Relaxed structures from a DFT study of Sb on Al's site at the antiphase boundary on (110) in AlAs (F-43m)

They can include metastable forms and reference structures, such as a clean host or a free molecule. Learned potentials proposed many of the starting structures, and made any amorphous part.

A guest at one site (Al107As108Sb), relaxed in r2SCAN:
216
Lattice="0 11.3577 0 -12.0466 0 0 0 0 36.3408" pbc="T T T"
As -11.978 10.025 0.64
Al -1.998 3.136 0.836
Al -6.038 3.062 0.909
As -12.011 4.485 0.879
As -8.046 4.469 0.891
As -4.037 4.497 0.873
Al -9.94 8.693 0.887
Al -6.014 8.75 0.9
Al -2.023 8.698 0.856
As -8.007 10.181 0.903
As -4.005 10.168 0.877
Al -10.036 2.998 0.998
Al -4.09 0.243 2.887
Al -8.152 0.287 2.89
As -10.25 1.512 2.931
As -6.097 1.643 2.925
As -2.193 1.852 2.924
Al -12.045 5.892 2.886
Al -8.011 5.894 2.886
Al -4.007 5.907 2.885
As -10.028 7.312 2.924
As -6.011 7.33 2.923
As -1.992 7.318 2.918
Sb -0.922 10.911 2.894
Al -10.029 3.028 4.837
Al -6.037 3.084 4.926
As -12.01 4.495 4.889
As -8.041 4.485 4.88
As -4.034 4.506 4.892
Al -6.01 8.774 4.931
As -8.004 10.189 4.867
As -3.999 10.178 4.891
Al -1.997 3.159 4.999
Al -9.934 8.71 4.954
Al -2.02 8.715 4.973
As -11.976 10.036 5.159
As -6.024 1.55 6.897
As -10.013 1.58 6.889
As -2.015 1.563 6.913
As -10.019 7.196 6.923
As -6.029 7.236 6.897
As -2.026 7.178 6.93
Al -8.032 0.083 6.986
Al -4.022 0.089 6.996
Al -8.012 5.741 6.993
Al -12.036 5.755 6.995
Al -4.049 5.753 7.011
Al -12.021 0.171 7.089
Al -12.032 4.177 8.98
Al -8.01 4.172 8.984
Al -4.027 4.167 8.986
Al -12.041 9.849 8.997
Al -8.022 9.861 8.973
Al -4.009 9.855 8.975
As -10.022 2.724 9.07
As -6.019 2.697 9.075
As -2.003 2.728 9.08
As -10.028 8.398 9.066
As -6.019 8.4 9.066
As -2.004 8.392 9.067
Al -10.03 1.184 11.028
Al -6.018 1.171 11.034
Al -2.003 1.182 11.034
Al -10.032 6.865 11.031
Al -6.017 6.867 11.029
Al -2 6.864 11.033
As -12.039 5.461 11.079
As -8.023 5.463 11.078
As -4.01 5.461 11.079
As -12.04 11.136 11.092
As -8.028 11.131 11.08
As -4.007 11.131 11.079
As -10.032 2.626 13.032
As -6.017 2.625 13.031
As -2.002 2.627 13.034
As -10.033 8.302 13.037
As -6.017 8.305 13.034
As -2.001 8.303 13.038
Al -12.04 4.043 13.069
Al -8.025 4.043 13.067
Al -4.01 4.043 13.069
Al -12.04 9.718 13.08
Al -8.026 9.719 13.071
Al -4.008 9.719 13.072
Al -6.018 1.205 15.05
Al -10.032 1.205 15.05
Al -2.002 1.205 15.052
As -12.041 5.464 15.067
As -8.024 5.464 15.066
As -4.01 5.465 15.066
Al -10.033 6.881 15.053
Al -6.017 6.883 15.051
Al -2.002 6.881 15.053
As -12.041 11.146 15.071
As -8.025 11.145 15.066
As -4.01 11.145 15.066
As -10.033 2.624 17.064
As -6.018 2.624 17.064
As -2.002 2.624 17.065
Al -12.041 4.043 17.065
Al -8.025 4.044 17.064
Al -4.01 4.044 17.065
As -10.033 8.303 17.064
As -6.018 8.303 17.064
As -2.002 8.303 17.065
Al -12.041 9.723 17.067
Al -8.026 9.723 17.064
Al -4.01 9.723 17.064
Al -10.033 1.204 19.078
Al -6.018 1.204 19.077
Al -2.003 1.204 19.078
As -12.041 5.465 19.062
As -8.025 5.465 19.062
As -4.011 5.465 19.062
Al -10.033 6.883 19.078
Al -6.018 6.883 19.077
Al -2.003 6.883 19.078
As -12.041 11.145 19.063
As -8.026 11.144 19.062
As -4.01 11.144 19.062
As -10.034 2.625 21.094
As -6.018 2.625 21.094
As -2.003 2.626 21.094
Al -12.041 4.041 21.059
Al -8.026 4.041 21.058
Al -4.011 4.041 21.058
As -10.034 8.304 21.094
As -6.018 8.304 21.094
As -2.003 8.304 21.094
Al -12.041 9.72 21.058
Al -8.026 9.72 21.059
Al -4.01 9.72 21.058
As -12.042 5.457 23.049
As -8.026 5.457 23.049
As -4.011 5.457 23.048
As -12.042 11.137 23.046
As -8.026 11.136 23.049
As -4.011 11.136 23.048
Al -10.034 1.183 23.097
Al -6.019 1.182 23.097
Al -2.003 1.183 23.097
Al -10.034 6.861 23.097
Al -6.019 6.862 23.097
Al -2.003 6.861 23.097
As -10.034 2.717 25.058
As -6.019 2.716 25.057
As -2.004 2.718 25.057
Al -12.042 4.176 25.149
Al -8.026 4.176 25.149
Al -4.012 4.176 25.148
As -10.034 8.396 25.057
As -6.019 8.396 25.058
As -2.003 8.396 25.056
Al -12.042 9.855 25.146
Al -8.027 9.855 25.15
Al -4.011 9.855 25.149
Al -12.042 0.089 27.121
Al -8.027 0.086 27.129
Al -4.011 0.086 27.129
Al -12.042 5.763 27.129
Al -8.026 5.764 27.129
Al -4.013 5.765 27.127
As -10.034 1.546 27.221
As -6.019 1.545 27.221
As -2.004 1.546 27.22
As -10.034 7.222 27.219
As -6.019 7.224 27.221
As -2.004 7.222 27.218
Al -10.034 3.08 29.184
Al -6.02 3.079 29.182
Al -2.005 3.081 29.18
As -12.043 4.484 29.231
As -8.027 4.485 29.231
As -4.013 4.485 29.228
Al -10.034 8.756 29.179
Al -6.019 8.759 29.182
Al -2.004 8.757 29.177
As -12.042 10.16 29.216
As -8.028 10.161 29.23
As -4.01 10.162 29.228
Al -12.043 0.222 31.2
Al -8.03 0.22 31.22
Al -4.011 0.218 31.22
As -10.035 1.639 31.188
As -6.021 1.63 31.181
As -2.005 1.637 31.182
Al -12.042 5.9 31.222
Al -8.025 5.902 31.221
Al -4.014 5.9 31.219
As -10.034 7.317 31.185
As -6.019 7.32 31.187
As -2.004 7.315 31.18
Al -6.022 3.046 33.2
Al -10.027 3.062 33.209
Al -2.004 3.063 33.196
As -12.039 4.474 33.217
As -8.019 4.473 33.212
As -4.021 4.466 33.208
Al -10.03 8.741 33.201
Al -6.024 8.74 33.207
Al -2.01 8.734 33.199
As -12.045 10.154 33.193
As -8.028 10.162 33.221
As -4.013 10.156 33.22
Al -12.019 0.278 35.142
Al -8.032 0.217 35.226
Al -4.023 0.222 35.217
As -6.025 1.644 35.227
As -2.009 1.646 35.217
As -10.015 1.67 35.238
Al -12.038 5.892 35.217
Al -8.024 5.874 35.223
Al -4.042 5.892 35.199
As -10.023 7.301 35.202
As -6.034 7.325 35.223
As -2.025 7.28 35.188

A guest at one site (Al107As108Sb), relaxed in r2SCAN:
216
Lattice="0 11.3577 0 -12.0466 0 0 0 0 36.3408" pbc="T T T"
As 0 10.01 0.647
Al -10.019 3.116 0.854
Al -6.023 3.063 0.898
Al -2.027 3.115 0.854
As -8.008 4.513 0.862
As -4.039 4.513 0.862
As 0 4.499 0.876
Al -10.007 8.695 0.863
Al -6.023 8.748 0.893
Al -2.039 8.695 0.863
As -8.036 10.163 0.88
As -4.01 10.163 0.88
Al -8.004 0.219 2.887
Al -4.042 0.219 2.887
Sb 0.001 0.176 2.934
As -6.023 1.642 2.925
As -9.846 1.814 2.912
As -2.199 1.812 2.912
Al -8.027 5.911 2.883
Al -4.02 5.911 2.883
Al 0 5.911 2.885
As -10.038 7.327 2.922
As -6.023 7.336 2.92
As -2.008 7.327 2.922
Al -6.023 3.079 4.939
As -8.004 4.521 4.901
As -4.042 4.521 4.9
As 0 4.498 4.882
Al -6.023 8.772 4.934
As -8.044 10.165 4.885
As -4.003 10.165 4.885
Al -10.011 3.136 4.966
Al -2.035 3.136 4.966
Al -10.001 8.688 4.99
Al -2.046 8.688 4.99
As 0 9.954 5.22
As -6.023 1.537 6.902
As -10.035 1.564 6.903
As -2.011 1.564 6.903
As -10.005 7.163 6.943
As -2.042 7.163 6.943
As -6.023 7.253 6.916
Al -8.038 0.085 6.992
Al -4.009 0.085 6.992
Al -7.982 5.746 7.03
Al -4.065 5.745 7.03
Al 0 5.75 7.003
Al 0 0.13 7.107
Al -8.009 4.151 8.995
Al -4.038 4.151 8.995
Al 0 4.167 8.984
Al -8.038 9.858 8.98
Al -4.009 9.858 8.98
Al 0 9.861 9.025
As -10.034 2.716 9.081
As -6.024 2.674 9.086
As -2.013 2.716 9.081
As -10.039 8.391 9.072
As -6.023 8.414 9.083
As -2.008 8.391 9.072
Al -10.042 1.176 11.041
Al -6.023 1.156 11.046
Al -2.005 1.176 11.041
Al -10.039 6.861 11.036
Al -6.023 6.864 11.034
Al -2.008 6.861 11.036
As -8.029 5.457 11.082
As -4.018 5.457 11.082
As 0 5.456 11.081
As -8.039 11.125 11.088
As -4.008 11.125 11.088
As 0 11.127 11.127
As -10.039 2.625 13.038
As -6.023 2.62 13.034
As -2.008 2.625 13.038
As -10.04 8.294 13.045
As -6.023 8.301 13.04
As -2.007 8.294 13.045
Al -8.03 4.039 13.072
Al -4.017 4.039 13.072
Al 0 4.04 13.072
Al -8.035 9.711 13.077
Al -4.012 9.711 13.077
Al 0 9.71 13.105
Al -10.039 1.202 15.056
Al -6.023 1.201 15.053
Al -2.008 1.202 15.056
As -8.029 5.46 15.071
As -4.018 5.46 15.071
As 0 5.46 15.071
Al -10.038 6.875 15.059
Al -6.023 6.879 15.056
Al -2.009 6.875 15.059
As -8.032 11.142 15.069
As -4.015 11.142 15.069
As 0 11.144 15.088
As -10.038 2.622 17.068
As -6.023 2.62 17.067
As -2.009 2.622 17.068
Al -8.03 4.04 17.068
Al -4.017 4.04 17.068
Al 0 4.039 17.068
As -10.039 8.3 17.068
As -6.023 8.301 17.066
As -2.008 8.3 17.068
Al -8.032 9.72 17.066
Al -4.015 9.72 17.066
Al 0 9.719 17.077
Al -10.039 1.202 19.079
Al -6.023 1.201 19.079
Al -2.008 1.202 19.079
As -8.03 5.464 19.063
As -4.017 5.464 19.063
As 0 5.464 19.063
Al -10.038 6.88 19.079
Al -6.023 6.881 19.078
Al -2.009 6.88 19.079
As -8.031 11.142 19.063
As -4.015 11.142 19.063
As 0 11.143 19.069
As -10.039 2.625 21.094
As -6.023 2.624 21.094
As -2.008 2.625 21.094
Al -8.03 4.04 21.058
Al -4.016 4.04 21.058
Al 0 4.04 21.058
As -10.039 8.303 21.095
As -6.023 8.304 21.094
As -2.008 8.303 21.095
Al -8.031 9.718 21.058
Al -4.015 9.718 21.058
Al 0 9.717 21.059
As -8.03 5.458 23.046
As -4.016 5.458 23.046
As 0 5.458 23.047
As -8.031 11.136 23.047
As -4.015 11.136 23.047
As 0 11.137 23.043
Al -10.039 1.183 23.095
Al -6.023 1.181 23.095
Al -2.008 1.182 23.095
Al -10.039 6.86 23.096
Al -6.023 6.862 23.095
Al -2.008 6.86 23.096
As -10.038 2.719 25.053
As -6.023 2.716 25.054
As -2.009 2.719 25.053
Al -8.03 4.176 25.145
Al -4.017 4.176 25.145
Al 0 4.176 25.146
As -10.039 8.397 25.053
As -6.023 8.399 25.054
As -2.008 8.397 25.053
Al -8.032 9.856 25.147
Al -4.015 9.856 25.147
Al 0 9.856 25.14
Al -8.032 0.088 27.125
Al -4.014 0.088 27.125
Al 0 0.091 27.111
Al -8.029 5.767 27.122
Al -4.017 5.767 27.122
Al 0 5.766 27.123
As -10.039 1.549 27.215
As -6.023 1.545 27.217
As -2.008 1.549 27.215
As -10.038 7.223 27.214
As -6.023 7.227 27.216
As -2.009 7.223 27.214
Al -10.038 3.087 29.173
Al -6.023 3.082 29.175
Al -2.009 3.087 29.173
As -8.029 4.488 29.223
As -4.018 4.488 29.223
As 0 4.489 29.225
Al -10.038 8.758 29.172
Al -6.023 8.762 29.175
Al -2.008 8.758 29.172
As -8.033 10.163 29.225
As -4.014 10.163 29.225
As 0 10.161 29.202
Al -8.035 0.225 31.211
Al -4.011 0.225 31.211
Al 0 0.227 31.18
As -10.039 1.644 31.172
As -6.023 1.632 31.173
As -2.007 1.644 31.172
Al -8.028 5.903 31.213
Al -4.018 5.903 31.213
Al 0 5.904 31.216
As -10.037 7.318 31.177
As -6.023 7.324 31.18
As -2.009 7.318 31.177
Al -6.023 3.047 33.191
Al -10.036 3.063 33.191
Al -2.01 3.063 33.191
As -8.022 4.47 33.202
As -4.024 4.47 33.202
As 0 4.477 33.211
Al -10.038 8.744 33.191
Al -2.009 8.744 33.191
Al -6.023 8.759 33.189
As -8.035 10.169 33.213
As -4.011 10.169 33.213
As 0 10.162 33.166
Al 0 0.235 35.147
Al -8.031 0.225 35.217
Al -4.015 0.225 35.217
As -6.023 1.644 35.221
As -10.037 1.651 35.212
As -2.009 1.651 35.212
Al -8.004 5.903 35.187
Al -4.042 5.902 35.187
Al 0 5.904 35.206
As -10.019 7.296 35.187
As -6.023 7.35 35.202
As -2.027 7.296 35.187

A guest at one site (Al107As108Sb), relaxed in r2SCAN:
216
Lattice="0 11.3577 0 -12.0466 0 0 0 0 36.3408" pbc="T T T"
Sb -10.039 2.959 0.945
Al -6.006 3.049 0.906
Al -2.026 3.049 0.906
As -4.016 4.478 0.886
As -7.893 4.62 0.871
As -0.139 4.621 0.871
Al -10.039 8.757 0.905
Al -6.028 8.757 0.903
Al -2.004 8.757 0.903
As -12.04 10.187 0.895
As -8.038 10.187 0.895
As -4.016 10.172 0.888
Al -4.016 0.224 2.9
As -6.033 1.638 2.935
As -1.999 1.638 2.935
Al -8.019 5.947 2.925
Al -4.016 5.899 2.89
Al -0.013 5.947 2.925
As -10.039 7.338 2.928
As -6.005 7.341 2.932
As -2.027 7.341 2.932
Al -8.002 0.162 2.971
Al -0.03 0.162 2.971
As -10.039 1.42 3.338
Al -6.024 3.082 4.944
Al -2.008 3.082 4.944
As -8.027 4.498 4.892
As -4.016 4.487 4.886
As -0.005 4.498 4.892
As -7.994 10.099 4.942
As -0.038 10.099 4.942
As -4.016 10.17 4.901
Al -10.039 3.111 5.049
Al -10.039 8.749 4.96
Al -5.989 8.724 4.978
Al -2.042 8.724 4.978
As -6.026 1.546 6.907
As -2.005 1.546 6.907
As -10.039 7.209 6.916
As -6.01 7.192 6.933
As -2.021 7.192 6.933
Al -12.04 0.092 7.002
Al -8.038 0.092 7.002
Al -4.016 0.091 7.002
As -10.039 1.568 6.955
Al -4.016 5.726 7.017
Al -8.031 5.751 7.014
Al -0.001 5.751 7.014
Al -4.016 4.148 8.992
Al -12.034 4.161 8.998
Al -8.044 4.161 8.999
Al -12.044 9.858 8.981
Al -8.034 9.858 8.981
Al -4.016 9.854 8.98
As -10.039 2.703 9.144
As -6.032 2.706 9.077
As -2 2.706 9.077
As -10.039 8.393 9.073
As -6.023 8.395 9.077
As -2.008 8.395 9.077
Al -6.028 1.172 11.036
Al -2.004 1.172 11.036
Al -10.039 6.86 11.036
Al -6.022 6.862 11.038
Al -2.01 6.862 11.038
Al -10.039 1.173 11.076
As -8.029 5.461 11.087
As -4.016 5.455 11.079
As -0.003 5.461 11.087
As -8.032 11.124 11.092
As -4.016 11.131 11.083
As 0.001 11.124 11.092
As -6.024 2.623 13.033
As -2.008 2.623 13.033
As -10.039 8.3 13.04
As -6.021 8.3 13.042
As -2.011 8.3 13.042
As -10.039 2.626 13.062
Al -8.031 4.04 13.074
Al -4.016 4.039 13.069
Al -0.001 4.04 13.074
Al -8.03 9.712 13.079
Al -4.016 9.718 13.074
Al -0.002 9.712 13.079
Al -10.039 1.202 15.067
Al -6.024 1.203 15.051
Al -2.007 1.203 15.051
As -8.03 5.464 15.07
As -4.016 5.461 15.067
As -0.002 5.464 15.07
Al -10.039 6.879 15.054
Al -6.022 6.879 15.055
Al -2.01 6.879 15.055
As -8.031 11.143 15.07
As -4.016 11.145 15.067
As -0.001 11.143 15.07
As -10.039 2.626 17.072
As -6.024 2.623 17.064
As -2.008 2.623 17.064
Al -8.031 4.043 17.065
Al -4.016 4.041 17.064
Al -0.001 4.043 17.065
As -10.039 8.303 17.064
As -6.022 8.303 17.065
As -2.01 8.303 17.065
Al -8.031 9.721 17.065
Al -4.016 9.723 17.063
Al -0.001 9.721 17.065
Al -10.039 1.203 19.077
Al -6.024 1.204 19.075
Al -2.008 1.204 19.075
As -8.031 5.468 19.06
As -4.016 5.465 19.06
As -0.001 5.468 19.06
Al -10.039 6.883 19.075
Al -6.023 6.883 19.075
Al -2.009 6.883 19.075
As -8.031 11.144 19.061
As -4.016 11.146 19.06
As -0.001 11.144 19.061
As -10.039 2.629 21.086
As -6.024 2.627 21.09
As -2.008 2.627 21.09
Al -8.031 4.043 21.053
Al -4.016 4.042 21.054
Al -0.001 4.043 21.053
As -10.039 8.306 21.09
As -6.022 8.306 21.09
As -2.01 8.306 21.09
Al -8.031 9.72 21.054
Al -4.016 9.723 21.054
Al -0.001 9.72 21.054
As -8.03 5.462 23.04
As -4.016 5.459 23.043
As -0.002 5.462 23.04
As -8.031 11.139 23.041
As -4.016 11.141 23.042
As -0.001 11.139 23.041
Al -10.039 1.184 23.081
Al -6.024 1.185 23.091
Al -2.008 1.185 23.091
Al -10.039 6.864 23.09
Al -6.022 6.864 23.089
Al -2.01 6.864 23.089
As -10.039 2.723 25.028
As -10.039 8.4 25.048
As -6.022 8.4 25.047
As -2.01 8.4 25.047
As -6.025 2.721 25.05
As -2.007 2.721 25.05
Al -8.033 4.18 25.137
Al -4.016 4.178 25.142
Al 0.001 4.18 25.137
Al -8.031 9.857 25.14
Al -4.016 9.86 25.141
Al -0.001 9.857 25.14
Al -8.032 0.089 27.116
Al -4.016 0.091 27.119
Al 0 0.089 27.116
Al -8.03 5.773 27.114
Al -4.016 5.768 27.119
Al -0.002 5.773 27.114
As -6.025 1.547 27.211
As -2.007 1.547 27.211
As -10.039 1.551 27.185
As -10.039 7.23 27.211
As -6.022 7.23 27.209
As -2.01 7.23 27.209
Al -10.039 3.091 29.123
Al -6.028 3.084 29.168
Al -2.004 3.084 29.168
As -8.031 4.493 29.212
As -4.016 4.479 29.216
As -0.001 4.493 29.212
Al -10.039 8.765 29.17
Al -6.02 8.765 29.167
Al -2.012 8.765 29.167
As -8.029 10.166 29.217
As -4.016 10.174 29.223
As -0.003 10.166 29.217
As -10.039 1.642 31.103
Al -8.03 0.228 31.204
Al -4.016 0.241 31.208
Al -0.002 0.228 31.204
As -6.027 1.651 31.179
As -2.005 1.651 31.179
Al -8.027 5.91 31.201
Al -4.016 5.89 31.205
Al -0.005 5.91 31.201
As -10.039 7.32 31.172
As -6.013 7.314 31.163
As -2.019 7.314 31.163
Al -10.039 3.083 33.087
Al -6.024 3.068 33.2
Al -2.008 3.068 33.2
As -8.03 4.492 33.203
As -4.016 4.486 33.221
As -0.002 4.492 33.203
Al -10.039 8.745 33.186
Al -5.999 8.74 33.173
Al -2.033 8.74 33.173
As -8.012 10.134 33.185
As -0.02 10.134 33.185
As -4.016 10.184 33.206
As -10.039 1.516 34.932
Al -8.008 0.186 35.181
Al -4.016 0.229 35.222
Al -0.024 0.186 35.181
As -6.03 1.647 35.219
As -2.002 1.647 35.219
Al -4.016 5.907 35.223
Al -8.02 5.952 35.173
Al -0.012 5.952 35.173
As -10.039 7.347 35.217
As -6.007 7.353 35.208
As -2.025 7.353 35.208

A guest at one site (Al107As108Sb), relaxed in r2SCAN:
216
Lattice="0 11.3577 0 -12.0466 0 0 0 0 36.3408" pbc="T T T"
Al -10.039 3.061 0.903
Al -6.024 3.062 0.903
Al -2.008 3.061 0.903
As -8.031 4.479 0.89
As -4.016 4.479 0.89
As 0 4.479 0.885
Al -10.039 8.74 0.903
Al -6.024 8.74 0.903
Al -2.008 8.74 0.903
As -8.031 10.158 0.889
As -4.016 10.158 0.889
As 0 10.158 0.89
Al -8.031 0.225 2.884
Al -4.016 0.225 2.884
Al 0 0.225 2.886
As -10.039 1.641 2.921
As -6.024 1.642 2.923
As -2.008 1.641 2.921
Al -8.032 5.903 2.885
Al -4.015 5.903 2.885
Al 0 5.905 2.878
As -10.039 7.32 2.922
As -6.024 7.319 2.922
As -2.008 7.32 2.922
Al -10.039 3.084 4.923
Al -6.024 3.086 4.925
Al -2.008 3.084 4.923
As -8.032 4.49 4.879
As -4.015 4.49 4.879
As 0 4.488 4.866
Al -10.039 8.765 4.923
Al -6.024 8.762 4.923
Al -2.008 8.765 4.923
As -8.03 10.168 4.875
As -4.017 10.167 4.875
As 0 10.168 4.878
As -10.039 1.548 6.884
As -2.009 1.547 6.884
As -6.024 1.553 6.887
As -10.04 7.234 6.887
As -6.024 7.229 6.886
As -2.007 7.234 6.887
Al -8.03 0.091 6.975
Al -4.018 0.091 6.975
Al 0 0.09 6.98
Al -8.034 5.773 6.978
Al -4.014 5.773 6.978
Al 0 5.772 6.961
Al 0 4.176 8.926
As -10.04 2.72 9.046
As -6.024 2.731 9.047
As -2.007 2.72 9.046
Al -8.036 4.183 8.957
Al -4.011 4.183 8.956
Al -8.028 9.864 8.956
Al -4.019 9.864 8.956
Al 0 9.867 8.967
As -10.038 8.407 9.051
As -6.024 8.4 9.051
As -2.01 8.407 9.051
Al -10.035 1.195 11.015
Al -6.024 1.203 11.01
Al -2.012 1.195 11.015
As -0.001 5.464 11.013
Al -10.038 6.867 11.005
Al -6.024 6.855 11.004
Al -2.009 6.867 11.005
As -8.034 5.458 11.062
As -4.013 5.458 11.062
As -8.024 11.151 11.056
As -4.023 11.151 11.056
As 0 11.15 11.072
As -10.031 2.633 13.028
As -6.024 2.629 13.029
As -2.016 2.633 13.029
Al 0 4.06 13.011
As -10.027 8.329 13
As -6.024 8.283 13.01
As -2.02 8.329 13
Al -8.008 9.721 13.033
Al -4.039 9.721 13.033
Al -8.027 4.047 13.056
Al -4.02 4.047 13.055
Al 0 9.732 13.064
As 0 5.698 14.879
Al -10.003 1.166 15.031
Al -6.024 1.198 15.042
Al -2.046 1.164 15.031
As -8.005 11.104 15.048
As -4.044 11.104 15.048
As -8.031 5.47 15.062
As -4.016 5.47 15.062
Al -6.023 6.894 15.053
Al -9.969 6.975 15.058
Al -2.078 6.975 15.058
As -0.001 11.139 15.076
Sb -12.045 3.4 16.144
As -9.804 2.485 17.14
As -2.24 2.486 17.138
As -6.023 2.615 17.066
Al -7.97 4.104 17.097
Al -4.075 4.104 17.097
As -10.032 8.309 17.107
As -6.024 8.296 17.079
As -2.015 8.309 17.107
Al -8.027 9.719 17.08
Al -4.021 9.719 17.08
Al 0 9.712 17.069
As 0 5.331 18.877
Al -6.023 1.209 19.104
As -8.041 5.49 19.095
As -4.006 5.49 19.095
Al -10.13 6.818 19.094
Al -1.916 6.818 19.094
Al -6.023 6.89 19.108
As -8.012 11.122 19.091
As -4.035 11.122 19.091
As 0 11.127 19.082
Al -10.027 1.155 19.195
Al -2.019 1.156 19.194
Al 0 4.107 20.98
As -10.055 2.644 21.137
As -6.023 2.626 21.115
As -1.992 2.644 21.137
Al -8.033 4.037 21.073
Al -4.014 4.037 21.073
As -10.043 8.283 21.098
As -6.023 8.292 21.13
As -2.003 8.284 21.098
Al -8.033 9.693 21.086
Al -4.013 9.693 21.086
Al 0 9.698 21.088
As 0 5.445 23.043
Al -10.043 1.185 23.124
Al -6.023 1.173 23.113
Al -2.003 1.185 23.124
As -8.036 5.452 23.067
As -4.01 5.451 23.066
Al -6.023 6.845 23.125
Al -10.048 6.856 23.11
Al -1.998 6.856 23.11
As -8.037 11.133 23.062
As -4.01 11.133 23.062
As 0 11.132 23.067
As -10.04 2.715 25.083
As -6.023 2.712 25.072
As -2.007 2.715 25.083
As -10.039 8.392 25.072
As -6.023 8.393 25.076
As -2.008 8.392 25.072
Al -8.031 4.171 25.166
Al -4.015 4.171 25.166
Al 0 4.178 25.151
Al -8.033 9.852 25.165
Al -4.014 9.852 25.165
Al 0 9.851 25.167
Al -8.032 0.084 27.145
Al -4.015 0.084 27.145
Al 0 0.083 27.147
Al -8.03 5.763 27.144
Al -4.016 5.763 27.144
Al 0 5.763 27.136
As -10.039 1.542 27.243
As -6.023 1.542 27.237
As -2.007 1.542 27.243
As -10.039 7.222 27.236
As -6.023 7.223 27.239
As -2.008 7.222 27.236
Al -10.039 3.079 29.199
Al -6.023 3.079 29.196
Al -2.007 3.079 29.199
As -8.031 4.483 29.247
As -4.016 4.483 29.247
As 0 4.484 29.241
Al -10.039 8.756 29.196
Al -6.023 8.758 29.198
Al -2.008 8.756 29.196
As -8.031 10.161 29.247
As -4.016 10.161 29.247
As 0 10.16 29.248
Al -8.031 0.221 31.236
Al -4.016 0.221 31.236
Al 0 0.22 31.237
As -10.039 1.637 31.202
As -6.023 1.637 31.201
As -2.008 1.637 31.202
Al -8.031 5.899 31.236
Al -4.016 5.899 31.236
Al 0 5.899 31.232
As -10.039 7.315 31.201
As -6.023 7.316 31.202
As -2.008 7.315 31.201
Al -10.039 3.059 33.218
Al -6.023 3.059 33.217
Al -2.008 3.059 33.218
As -8.031 4.477 33.234
As -4.016 4.477 33.234
As 0 4.477 33.231
Al -10.039 8.738 33.217
Al -6.023 8.738 33.218
Al -2.008 8.738 33.217
As -8.031 10.156 33.233
As -4.016 10.156 33.233
As 0 10.155 33.234
Al -8.031 0.22 35.23
Al -4.016 0.22 35.23
Al 0 0.22 35.231
As -10.039 1.64 35.232
As -6.023 1.64 35.232
As -2.008 1.64 35.232
Al -8.031 5.899 35.231
Al -4.016 5.899 35.231
Al 0 5.899 35.227
As -10.039 7.319 35.232
As -6.023 7.319 35.232
As -2.008 7.319 35.232
